Relaxed structures: Zr4Ag3Pd5Sn4

In Zr4Ag3Pd5Sn4, every Pd atom was replaced by Co, Ni or Pt. Each began in the structure of Zr4Ag3Pd5Sn4, and the atoms and the lattice relaxed within its symmetry.

Zr4Co5Ag3Sn4 (P-43m), spin-polarized, relaxed in PBEsol:
{"group": "P-43m", "cell": {"a": 6.4}, "sites": [["Ag", "3c", 0, 0.5, 0.5], ["Co", "1a", 0, 0, 0], ["Co", "1b", 0.5, 0.5, 0.5], ["Co", "3d", 0, 0, 0.5], ["Sn", "4e", 0.247, 0.247, 0.247], ["Zr", "4e", 0.2412, 0.2412, 0.7588]]}

Zr4Ni5Ag3Sn4 (P-43m), relaxed in PBEsol:
{"group": "P-43m", "cell": {"a": 6.428}, "sites": [["Ag", "3c", 0, 0.5, 0.5], ["Ni", "1a", 0, 0, 0], ["Ni", "1b", 0.5, 0.5, 0.5], ["Ni", "3d", 0, 0, 0.5], ["Sn", "4e", 0.2456, 0.2456, 0.2456], ["Zr", "4e", 0.2398, 0.2398, 0.7602]]}

Zr4Ag3Pt5Sn4 (P-43m), unstable to distortion according to a learned potential, relaxed in PBEsol:
{"group": "P-43m", "cell": {"a": 6.641}, "sites": [["Ag", "3c", 0, 0.5, 0.5], ["Pt", "1a", 0, 0, 0], ["Pt", "1b", 0.5, 0.5, 0.5], ["Pt", "3d", 0, 0, 0.5], ["Sn", "4e", 0.251, 0.251, 0.251], ["Zr", "4e", 0.2423, 0.2423, 0.7577]]}

Zr4Ni5Ag3Sn4 (P-43m), held on the lattice of Zr4Ag3Pd5Sn4, relaxed in r2SCAN:
{"group": "P-43m", "cell": {"a": 6.661}, "sites": [["Ag", "3c", 0, 0.5, 0.5], ["Ni", "1a", 0, 0, 0], ["Ni", "1b", 0.5, 0.5, 0.5], ["Ni", "3d", 0, 0, 0.5], ["Sn", "4e", 0.2462, 0.2462, 0.2462], ["Zr", "4e", 0.2364, 0.2364, 0.7636]]}

Zr4Ni5Ag3Sn4 (P-43m), held on the lattice of Zr4Ag3Pd5Sn4, relaxed in PBEsol:
{"group": "P-43m", "cell": {"a": 6.611}, "sites": [["Ag", "3c", 0, 0.5, 0.5], ["Ni", "1a", 0, 0, 0], ["Ni", "1b", 0.5, 0.5, 0.5], ["Ni", "3d", 0, 0, 0.5], ["Sn", "4e", 0.246, 0.246, 0.246], ["Zr", "4e", 0.2374, 0.2374, 0.7626]]}
